Relaxed structures from a DFT study of P on In's site in InP (F-43m)

They can include metastable forms and reference structures, such as a clean host or a free molecule. Learned potentials proposed many of the starting structures, and made any amorphous part.

A periodic cell (In127P129, charge +2), relaxed in HSE06:
256
Lattice="-11.8044 11.8044 11.8044 11.8044 -11.8044 11.8044 11.8044 11.8044 -11.8044" pbc="T T T"
In 11.736 8.876 -8.876
In 8.877 11.737 -8.877
P 7.372 7.371 -7.371
P 13.27 7.428 -7.428
P 10.33 10.33 -7.353
P 7.428 13.269 -7.428
In 5.893 5.892 -5.892
In 11.8 5.925 -5.925
In 8.838 8.837 -5.882
In 5.926 11.8 -5.925
P 7.365 4.417 -4.417
P 13.278 4.446 -4.446
P 4.417 7.365 -4.417
P 10.328 7.375 -4.423
P 7.375 10.328 -4.423
P 4.446 13.278 -4.446
In 11.805 2.963 -2.963
In 17.687 2.966 -2.966
In 14.752 5.909 -2.957
In 2.963 11.805 -2.963
In 5.909 14.752 -2.957
In 2.966 17.687 -2.966
In 5.896 2.939 -2.94
In 2.94 5.896 -2.939
In 8.847 5.895 -2.947
In 5.895 8.847 -2.947
In 11.801 8.85 -2.94
In 8.85 11.801 -2.94
P 7.389 1.477 -1.477
P 13.274 1.481 -1.481
P 19.158 1.474 -1.474
P 4.376 4.376 -1.465
P 10.331 4.428 -1.477
P 16.227 4.429 -1.476
P 1.477 7.388 -1.477
P 7.358 7.358 -1.474
P 13.282 7.376 -1.473
P 4.428 10.331 -1.477
P 10.323 10.323 -1.469
P 1.481 13.274 -1.481
P 7.376 13.282 -1.473
P 4.429 16.227 -1.476
P 1.474 19.158 -1.474
P 1.301 1.301 -1.301
P 0 0 0.001
In 5.936 0 0
In 11.804 0 0
In 17.672 0 0
In 8.864 2.953 0.004
In 14.745 2.953 -0.003
In 0 5.936 0
In 5.879 5.878 0.005
In 11.804 5.902 0
In 8.841 8.841 -0.001
In 2.954 8.863 0.004
In 0 11.804 0
In 5.902 11.804 0
In 2.954 14.744 -0.003
In 0 17.672 0
In 2.927 2.927 0.068
P 1.301 -1.302 1.302
P -1.301 1.301 1.301
P 7.389 -1.478 1.477
P 13.274 -1.482 1.481
P 19.158 -1.474 1.475
P 4.45 1.474 1.474
P 10.335 1.481 1.481
P 16.22 1.477 1.477
P 7.381 4.429 1.476
P 13.277 4.428 1.478
P 1.474 4.45 1.475
P -1.477 7.389 1.477
P 4.429 7.381 1.476
P 10.327 7.376 1.473
P 1.481 10.334 1.482
P 7.376 10.326 1.474
P -1.481 13.274 1.481
P 4.428 13.277 1.478
P 1.477 16.219 1.477
P -1.474 19.158 1.474
In 5.896 -2.94 2.94
In 2.927 0.067 2.927
In 0.068 2.927 2.928
In 17.713 2.939 2.94
In -2.94 5.896 2.94
In 14.761 5.895 2.948
In 11.808 8.85 2.941
In 8.851 11.807 2.941
In 5.895 14.761 2.948
In 2.94 17.712 2.94
In 11.805 -2.963 2.963
In 17.687 -2.967 2.967
In 8.864 0.003 2.954
In 14.745 -0.004 2.954
In 5.921 2.966 2.967
In 11.803 2.963 2.963
In 2.966 5.921 2.967
In 8.857 5.909 2.957
In 0.003 8.864 2.954
In 5.909 8.856 2.957
In -2.963 11.805 2.963
In 2.963 11.803 2.963
In -0.004 14.744 2.954
In -2.967 17.687 2.967
P 7.365 -4.418 4.418
P 13.278 -4.446 4.446
P 4.376 -1.466 4.376
P 10.331 -1.478 4.428
P 16.227 -1.476 4.429
P 7.381 1.475 4.429
P 13.277 1.477 4.428
P -1.466 4.376 4.377
P 4.433 4.432 4.433
P 10.33 4.446 4.446
P 16.243 4.417 4.418
P -4.418 7.365 4.418
P 1.476 7.381 4.43
P 7.387 7.386 4.439
P 13.28 7.375 4.423
P -1.478 10.331 4.428
P 4.446 10.33 4.446
P 10.327 10.327 4.416
P -4.446 13.278 4.446
P 1.477 13.277 4.428
P 7.375 13.28 4.423
P -1.476 16.227 4.43
P 4.418 16.243 4.418
P 1.474 1.474 4.451
In 5.893 -5.893 5.893
In 11.8 -5.926 5.926
In 14.752 -2.957 5.91
In 2.94 -2.94 5.896
In 8.847 -2.948 5.895
In 0 0 5.937
In 5.878 0.004 5.879
In 11.804 0 5.902
In -2.94 2.94 5.896
In 14.761 2.947 5.895
In 2.966 2.966 5.922
In 8.857 2.957 5.909
In -5.893 5.892 5.893
In 0.004 5.878 5.879
In 5.912 5.911 5.912
In 11.809 5.925 5.926
In -2.948 8.847 5.895
In 2.957 8.856 5.91
In 8.864 8.864 5.909
In -5.926 11.8 5.926
In 0 11.804 5.902
In 5.926 11.808 5.926
In -2.957 14.752 5.91
In 2.948 14.761 5.895
P 7.372 -7.372 7.372
P 13.27 -7.428 7.428
P 4.418 -4.418 7.366
P 10.328 -4.423 7.375
P 1.477 -1.477 7.389
P 7.358 -1.474 7.358
P 13.282 -1.474 7.376
P -1.477 1.477 7.389
P 4.429 1.475 7.382
P 10.327 1.473 7.376
P -4.418 4.417 7.366
P 1.476 4.429 7.382
P 7.387 4.439 7.387
P 13.28 4.423 7.375
P -7.372 7.371 7.372
P -1.474 7.358 7.359
P 4.439 7.386 7.387
P 10.339 7.428 7.428
P -4.423 10.328 7.375
P 1.473 10.326 7.376
P 7.428 10.339 7.429
P -7.428 13.269 7.428
P -1.473 13.282 7.376
P 4.423 13.28 7.375
In 8.838 -5.883 8.838
In 5.895 -2.948 8.847
In 8.841 -0.001 8.842
In -2.948 5.895 8.847
In -5.883 8.837 8.838
In -0.001 8.841 8.842
In 11.736 -8.877 8.877
In 11.801 -2.941 8.851
In 2.954 0.003 8.864
In 11.808 2.94 8.851
In 0.003 2.953 8.864
In 5.909 2.957 8.857
In 2.957 5.909 8.857
In 8.864 5.908 8.865
In 5.908 8.864 8.865
In 11.872 8.876 8.877
In -8.877 11.736 8.878
In -2.941 11.801 8.851
In 2.94 11.807 8.851
In 8.877 11.871 8.878
P 10.33 -7.354 10.33
P 7.375 -4.423 10.329
P 4.428 -1.478 10.331
P 10.323 -1.47 10.323
P 1.481 1.481 10.335
P 7.376 1.473 10.327
P -1.478 4.428 10.331
P 4.446 4.446 10.331
P 10.327 4.415 10.328
P -4.423 7.375 10.329
P 1.473 7.376 10.327
P 7.428 7.428 10.339
P -7.354 10.33 10.33
P -1.47 10.323 10.323
P 4.416 10.327 10.328
P 10.503 10.503 10.504
In 8.876 -8.877 11.737
In -8.877 8.876 11.737
In 5.926 -5.926 11.8
In 2.963 -2.963 11.805
In 8.85 -2.941 11.801
In 0 0 11.805
In 5.902 0 11.805
In 8.85 2.94 11.808
In -2.963 2.963 11.806
In 2.963 2.963 11.804
In -5.926 5.925 11.8
In 0 5.902 11.805
In 5.926 5.925 11.809
In -2.941 8.85 11.801
In 2.941 8.85 11.808
In 8.877 8.877 11.872
P 7.428 -7.428 13.27
P 4.446 -4.446 13.278
P 1.481 -1.482 13.274
P 7.376 -1.474 13.282
P -1.481 1.481 13.274
P 4.428 1.477 13.278
P -4.446 4.446 13.279
P 1.477 4.428 13.278
P 7.375 4.423 13.28
P -7.428 7.428 13.27
P -1.473 7.376 13.282
P 4.423 7.375 13.28
In 2.954 -0.004 14.745
In -0.003 2.953 14.745
In 5.909 -2.957 14.752
In 5.895 2.947 14.762
In -2.957 5.909 14.752
In 2.948 5.895 14.762
P 4.429 -1.476 16.228
P 1.477 1.477 16.22
P -1.476 4.429 16.228
P 4.418 4.417 16.244
In 2.966 -2.967 17.688
In 0 0 17.673
In 2.94 2.939 17.713
In -2.967 2.966 17.687
P 1.474 -1.475 19.159
P -1.474 1.474 19.159

A periodic cell (In127P129, charge +1, net moment 1 μB), relaxed in HSE06:
256
Lattice="-11.8044 11.8044 11.8044 11.8044 -11.8044 11.8044 11.8044 11.8044 -11.8044" pbc="T T T"
In 11.828 8.845 -8.845
P 7.374 7.376 -7.376
P 13.289 7.369 -7.369
P 10.346 10.321 -7.382
P 7.434 13.265 -7.436
In 5.896 5.898 -5.898
In 11.8 5.897 -5.897
In 8.851 8.852 -5.903
In 5.932 11.804 -5.933
P 7.361 4.418 -4.418
P 13.278 4.424 -4.424
P 4.419 7.368 -4.42
P 10.323 7.376 -4.426
P 7.379 10.328 -4.431
In 11.8 2.95 -2.95
In 17.677 2.971 -2.971
In 8.843 5.898 -2.95
In 14.748 5.906 -2.951
In 5.898 8.85 -2.953
In 11.799 8.853 -2.95
In 2.962 11.809 -2.965
In 5.906 14.755 -2.961
In 2.953 17.708 -2.953
In 5.888 2.94 -2.94
In 2.942 5.894 -2.942
In 8.852 11.802 -2.95
P 7.379 1.474 -1.474
P 13.274 1.474 -1.474
P 19.144 1.489 -1.488
P 4.368 4.37 -1.461
P 10.325 4.428 -1.477
P 16.221 4.432 -1.472
P 1.477 7.387 -1.478
P 7.353 7.358 -1.473
P 13.276 7.38 -1.475
P 4.427 10.331 -1.481
P 10.321 10.324 -1.474
P 1.48 13.278 -1.483
P 7.376 13.281 -1.479
P 4.428 16.231 -1.481
P 1.483 19.186 -1.458
In 5.911 -0.001 0.001
In 11.799 -0.002 0.002
In 17.68 0.006 -0.006
In 2.896 2.9 0.048
In 8.854 2.952 0.002
In 14.744 2.953 0.001
In 5.871 5.873 0.001
In 11.8 5.903 -0.002
In 8.839 8.842 -0.004
In 2.953 8.862 0.001
In 0.002 11.809 0.002
In 5.901 11.806 -0.004
In 2.951 14.754 -0.005
In 0.001 17.698 0.001
P 1.466 -1.465 1.466
P 7.38 -1.476 1.476
P 13.275 -1.478 1.478
P 19.164 -1.468 1.468
P 4.422 1.458 1.483
P 10.33 1.483 1.481
P 16.222 1.478 1.478
P 1.467 4.444 1.468
P 7.373 4.426 1.477
P 13.275 4.43 1.478
P -1.478 7.387 1.477
P 4.425 7.378 1.474
P 10.323 7.377 1.473
P 1.478 10.333 1.478
P 7.374 10.327 1.471
P -1.483 13.278 1.481
P 4.424 13.279 1.472
P 1.476 16.228 1.476
P -1.458 19.186 1.483
In 20.708 -0.048 2.896
In 0.048 2.9 2.896
In 17.714 2.942 2.943
In -2.942 5.894 2.943
In 11.805 8.851 2.942
In 8.851 11.804 2.94
In 5.898 14.755 2.944
In 5.909 -2.953 2.954
In 11.802 -2.956 2.956
In 17.697 -2.958 2.958
In 2.959 -0.024 2.959
In 8.854 0.005 2.951
In 14.746 -0.001 2.953
In 5.901 2.953 2.953
In 11.8 2.965 2.963
In 2.958 5.911 2.958
In 8.851 5.906 2.954
In 14.757 5.899 2.951
In 0 8.862 2.953
In 5.905 8.854 2.953
In -2.965 11.809 2.963
In 2.955 11.806 2.956
In -0.005 14.755 2.951
In -2.954 17.708 2.953
In 2.953 17.7 2.954
P 7.382 -4.427 4.427
P 13.281 -4.433 4.433
P 4.436 -1.485 4.436
P 10.329 -1.471 4.425
P 16.231 -1.474 4.425
P 1.483 1.458 4.423
P 7.378 1.482 4.429
P 13.277 1.481 4.428
P -1.461 4.37 4.369
P 4.428 4.43 4.428
P 16.24 4.42 4.419
P 10.331 4.451 4.446
P -4.421 7.368 4.419
P 1.473 7.378 4.425
P 7.384 7.385 4.436
P 13.278 7.379 4.427
P -1.481 10.331 4.428
P 4.432 10.328 4.433
P 10.326 10.327 4.418
P 1.471 13.279 4.424
P 7.372 13.276 4.417
P -1.482 16.231 4.429
P 4.427 16.226 4.427
In 5.895 -5.895 5.895
In 11.802 -5.909 5.909
In 2.953 -2.953 5.909
In 14.755 -2.953 5.906
In 8.853 -2.944 5.898
In 0.001 -0.001 5.911
In 5.907 0.005 5.907
In 11.803 0.004 5.901
In -2.94 2.94 5.888
In 2.953 2.953 5.901
In 8.854 2.961 5.906
In 14.758 2.954 5.898
In -5.898 5.898 5.897
In 0 5.873 5.872
In 5.906 5.908 5.907
In 11.805 5.933 5.932
In -2.954 8.85 5.898
In 2.953 8.854 5.906
In 8.862 8.862 5.91
In -5.933 11.804 5.932
In -0.004 11.806 5.901
In 5.909 11.806 5.909
In -2.961 14.755 5.906
In 2.944 14.755 5.898
P 7.37 -7.371 7.371
P 13.271 -7.4 7.4
P 4.427 -4.427 7.383
P 10.332 -4.417 7.373
P 1.476 -1.476 7.381
P 7.38 -1.474 7.38
P 13.282 -1.47 7.374
P -1.474 1.474 7.379
P 4.428 1.482 7.378
P 10.327 1.479 7.377
P 16.25 1.473 7.354
P -4.418 4.418 7.361
P 1.476 4.426 7.374
P 7.386 4.443 7.387
P 13.281 4.431 7.379
P -7.376 7.376 7.375
P -1.474 7.358 7.354
P 4.436 7.385 7.384
P 10.343 7.436 7.434
P -4.431 10.328 7.379
P 1.47 10.327 7.374
P 7.399 10.338 7.399
P -7.436 13.265 7.435
P -1.48 13.281 7.377
P 4.417 13.276 7.373
In 11.733 -8.842 8.842
In 8.833 -5.872 8.833
In -2.95 5.898 8.843
In -0.005 8.842 8.84
In 8.842 11.875 8.842
In 5.898 -2.944 8.854
In 11.805 -2.94 8.851
In 2.951 0.005 8.854
In 8.854 0.004 8.854
In 0.002 2.952 8.854
In 5.906 2.961 8.854
In 11.806 2.95 8.852
In 2.954 5.906 8.851
In 8.864 5.916 8.865
In -5.903 8.851 8.851
In 5.91 8.862 8.862
In 11.852 8.908 8.904
In -2.95 11.802 8.852
In 2.94 11.804 8.851
P 10.316 -7.34 10.316
P 7.372 -4.417 10.333
P 4.424 -1.471 10.33
P 10.33 -1.47 10.33
P 1.48 1.483 10.331
P 7.377 1.479 10.328
P -1.477 4.428 10.325
P 10.33 4.425 10.331
P 4.446 4.451 10.331
P -4.426 7.376 10.323
P 1.473 7.377 10.323
P 7.434 7.436 10.343
P -7.382 10.321 10.346
P -1.474 10.324 10.322
P 4.417 10.327 10.326
P 13.058 -10.435 10.435
P 10.434 10.551 10.434
P 11.749 -11.749 11.749
In 8.842 -8.842 11.734
In 5.909 -5.909 11.803
In 11.798 -5.876 11.799
In 2.955 -2.955 11.802
In 8.851 -2.94 11.805
In 0.002 -0.002 11.8
In 5.901 0.004 11.803
In -2.951 2.95 11.8
In 2.962 2.965 11.8
In 8.852 2.95 11.806
In -5.898 5.897 11.8
In -0.002 5.903 11.8
In 5.932 5.933 11.805
In -8.845 8.845 11.828
In -2.95 8.853 11.799
In 2.942 8.851 11.805
In 8.904 8.908 11.853
P 10.434 -10.434 13.058
P 7.399 -7.399 13.271
P 4.432 -4.433 13.281
P 1.478 -1.478 13.276
P 7.374 -1.47 13.282
P -1.474 1.474 13.275
P 4.427 1.481 13.278
P -4.424 4.424 13.278
P 1.477 4.43 13.275
P 7.379 4.431 13.281
P -7.369 7.369 13.289
P -1.475 7.38 13.276
P 4.426 7.379 13.278
In 2.953 0 14.747
In 0 2.953 14.745
In -2.951 5.907 14.748
In 5.905 -2.953 14.755
In 5.898 2.954 14.759
In 2.95 5.899 14.757
P 4.425 -1.474 16.231
P 1.477 1.478 16.222
P -1.472 4.432 16.222
P 4.419 4.421 16.241
P 7.353 1.474 16.251
In 2.958 -2.958 17.697
In -0.006 0.006 17.68
In 2.942 2.942 17.715
In -2.971 2.971 17.677
P -1.489 1.489 19.144
P 1.467 -1.468 19.165
In 2.896 -0.048 20.709

A periodic cell (In127P129), relaxed in HSE06:
256
Lattice="-11.8044 11.8044 11.8044 11.8044 -11.8044 11.8044 11.8044 11.8044 -11.8044" pbc="T T T"
P 11.04 11.04 -11.04
P 13.105 10.407 -10.406
P 10.406 13.105 -10.405
In 11.783 8.829 -8.829
In 8.828 11.783 -8.828
P 7.376 7.376 -7.376
P 13.28 7.367 -7.367
P 10.318 10.318 -7.355
P 7.367 13.281 -7.367
In 5.901 5.901 -5.901
In 11.801 5.893 -5.893
In 8.844 8.844 -5.885
In 5.893 11.801 -5.893
In 11.791 11.792 -5.888
P 7.386 4.431 -4.431
P 13.284 4.422 -4.422
P 4.431 7.386 -4.431
P 10.331 7.374 -4.418
P 7.374 10.331 -4.418
P 4.422 13.284 -4.422
In 5.902 2.961 -2.961
In 17.702 2.958 -2.957
In 2.961 5.902 -2.961
In 14.757 5.906 -2.951
In 5.906 14.758 -2.951
In 2.957 17.702 -2.957
In 11.801 2.949 -2.949
In 8.852 5.901 -2.945
In 5.901 8.853 -2.945
In 11.806 8.852 -2.945
In 2.949 11.801 -2.949
In 8.852 11.807 -2.945
P 7.373 1.478 -1.478
P 13.277 1.474 -1.474
P 19.163 1.47 -1.47
P 4.432 4.432 -1.484
P 10.328 4.425 -1.471
P 16.233 4.426 -1.473
P 1.478 7.374 -1.478
P 7.378 7.378 -1.471
P 13.282 7.375 -1.471
P 4.425 10.328 -1.471
P 10.329 10.329 -1.472
P 1.474 13.277 -1.474
P 7.375 13.282 -1.471
P 4.426 16.233 -1.473
P 1.47 19.164 -1.47
P 1.333 1.333 -1.333
In 2.893 2.893 -0.13
In 5.893 0.002 -0.001
In 11.799 -0.001 0.001
In 17.692 -0.013 0.013
In 8.848 2.95 0.001
In 14.75 2.953 0.001
In 0.002 5.893 -0.002
In 5.898 5.898 -0.001
In 11.802 5.902 0.004
In 2.95 8.848 0.001
In 8.853 8.853 0.003
In -0.001 11.799 0.001
In 5.901 11.802 0.004
In 2.953 14.75 0.001
In -0.013 17.692 0.013
P 4.411 1.508 1.432
P 1.508 4.411 1.432
P 7.376 -1.471 1.471
P 13.276 -1.475 1.475
P 19.16 -1.486 1.486
P 10.329 1.482 1.481
P 16.225 1.478 1.477
P 7.379 4.431 1.48
P 13.278 4.43 1.481
P -1.471 7.376 1.471
P 4.431 7.379 1.48
P 10.329 7.379 1.48
P 16.251 7.355 1.474
P 1.481 10.329 1.481
P 7.379 10.329 1.48
P -1.475 13.277 1.475
P 4.43 13.279 1.481
P 1.478 16.225 1.477
P 7.355 16.251 1.474
P -1.486 19.16 1.486
In 5.885 -2.937 2.937
In 8.85 0.002 2.95
In 2.908 0.07 2.889
In 0.069 2.908 2.889
In 5.89 2.95 2.937
In 17.713 2.947 2.945
In -2.937 5.885 2.937
In 2.95 5.89 2.937
In 0.002 8.85 2.95
In 2.947 17.713 2.945
In 11.801 -2.951 2.952
In 17.689 -2.96 2.96
In 14.749 0.002 2.952
In 11.799 2.963 2.963
In 8.853 5.907 2.959
In 14.755 5.905 2.957
In 5.907 8.853 2.959
In 11.807 8.855 2.954
In -2.952 11.801 2.952
In 2.963 11.799 2.963
In 8.855 11.807 2.954
In 0.002 14.749 2.952
In 5.905 14.756 2.957
In -2.96 17.689 2.96
P 7.36 -4.416 4.416
P 13.275 -4.426 4.426
P 4.366 -1.458 4.368
P 10.324 -1.475 4.425
P 16.222 -1.473 4.43
P 1.47 1.47 4.445
P 7.368 1.478 4.419
P 13.275 1.478 4.429
P -1.458 4.366 4.368
P 4.428 4.428 4.426
P 10.331 4.447 4.449
P 16.237 4.425 4.421
P -4.416 7.361 4.416
P 1.478 7.368 4.419
P 7.388 7.388 4.444
P 13.282 7.385 4.437
P -1.475 10.325 4.425
P 4.446 10.331 4.449
P 10.333 10.334 4.429
P -4.426 13.276 4.426
P 1.478 13.275 4.429
P 7.385 13.282 4.437
P -1.473 16.223 4.43
P 4.425 16.237 4.421
In 5.901 -5.9 5.9
In 11.805 -5.906 5.906
In 8.845 -2.951 5.898
In 14.75 -2.952 5.903
In 2.947 -2.945 5.896
In 5.871 -0.002 5.869
In 11.801 -0.002 5.903
In -2.945 2.947 5.896
In 2.957 2.958 5.907
In 8.847 2.951 5.9
In 14.756 2.953 5.899
In -5.9 5.902 5.9
In -0.003 5.871 5.869
In 5.904 5.904 5.903
In 11.802 5.935 5.933
In -2.951 8.845 5.898
In 2.951 8.847 5.899
In 8.867 8.867 5.919
In -5.906 11.805 5.906
In -0.002 11.801 5.903
In 5.935 11.802 5.933
In -2.952 14.75 5.903
In 2.953 14.756 5.899
P 7.379 -7.376 7.376
P 13.289 -7.372 7.372
P 4.425 -4.421 7.371
P 10.324 -4.425 7.373
P 1.478 -1.476 7.384
P 7.355 -1.473 7.358
P 13.276 -1.476 7.38
P -1.477 1.478 7.384
P 4.426 1.473 7.376
P 10.323 1.474 7.375
P -4.421 4.425 7.372
P 1.473 4.426 7.376
P 7.383 4.433 7.38
P 13.277 4.428 7.378
P -7.376 7.379 7.376
P -1.474 7.355 7.358
P 4.433 7.383 7.38
P 10.346 7.436 7.438
P -4.425 10.324 7.373
P 1.474 10.323 7.375
P 7.436 10.346 7.438
P -7.372 13.289 7.372
P -1.476 13.276 7.38
P 4.428 13.278 7.378
In 8.842 -0.005 8.841
In -0.005 8.842 8.841
In 11.934 -8.911 8.911
In 8.867 -5.914 8.854
In 5.905 -2.957 8.853
In 11.803 -2.956 8.855
In 2.953 -0.001 8.859
In 11.804 2.946 8.851
In -0.001 2.953 8.859
In 5.906 2.951 8.851
In -2.957 5.905 8.853
In 2.951 5.906 8.851
In 8.86 5.909 8.858
In -5.914 8.868 8.855
In 5.909 8.86 8.858
In 11.874 8.916 8.896
In -2.956 11.803 8.855
In 2.945 11.804 8.851
In -8.911 11.934 8.911
In 8.916 11.874 8.896
P 10.372 -7.393 10.296
P 7.385 -4.437 10.326
P 4.43 -1.481 10.33
P 10.323 -1.475 10.323
P 1.474 1.474 10.332
P 7.375 1.471 10.326
P -1.481 4.43 10.33
P 4.422 4.422 10.325
P 10.328 4.421 10.326
P -4.437 7.386 10.326
P 1.471 7.375 10.326
P 7.367 7.367 10.328
P -1.476 10.323 10.323
P 4.421 10.328 10.326
P -7.393 10.372 10.297
P 10.405 10.406 10.503
In 8.916 -8.896 11.735
In -8.896 8.916 11.735
In 5.935 -5.933 11.807
In 2.963 -2.963 11.81
In 8.855 -2.954 11.802
In -0.001 -0.001 11.81
In 5.902 -0.003 11.807
In 2.949 2.949 11.808
In 8.852 2.945 11.802
In -2.963 2.963 11.81
In -5.933 5.935 11.807
In -0.004 5.902 11.807
In 5.893 5.893 11.808
In 8.828 8.829 11.826
In -2.954 8.855 11.802
In 2.945 8.852 11.802
P 7.436 -7.438 13.263
P 1.482 -1.481 13.28
P 7.379 -1.48 13.279
P -1.481 1.482 13.28
P 4.425 1.472 13.28
P 1.471 4.425 13.28
P 7.374 4.418 13.278
P -7.438 7.437 13.262
P -1.48 7.379 13.279
P 4.418 7.374 13.277
In 5.907 -2.959 14.755
In 2.95 -0.001 14.761
In -0.001 2.95 14.761
In 5.901 2.946 14.756
In -2.959 5.907 14.755
In 2.945 5.901 14.756
P 4.431 -1.48 16.23
P 1.478 1.478 16.235
P -1.48 4.431 16.23
P 4.431 4.431 16.223
In 2.95 -2.937 17.718
In 0.002 0.002 17.715
In -2.937 2.95 17.718
In 2.961 2.961 17.707
P 1.508 -1.432 19.197
P -1.432 1.508 19.197
